Relaxed crystal structures

Zr2Ti2C3 (R-3m), relaxed in r2SCAN:
{"group": "R-3m", "cell": {"a": 3.246, "c": 30.712}, "sites": [["Zr", "6c", 0, 0, 0.3765], ["Ti", "6c", 0, 0, 0.1247], ["C", "3a", 0, 0, 0], ["C", "6c", 0, 0, 0.2405]]}

Ti4VC5 (I4/mmm), relaxed in r2SCAN:
{"group": "I4/mmm", "cell": {"a": 3.036, "c": 21.412}, "sites": [["V", "2a", 0, 0, 0], ["Ti", "4e", 0, 0, 0.1995], ["Ti", "4e", 0, 0, 0.4013], ["C", "2b", 0, 0, 0.5], ["C", "4e", 0, 0, 0.0972], ["C", "4e", 0, 0, 0.3005]]}
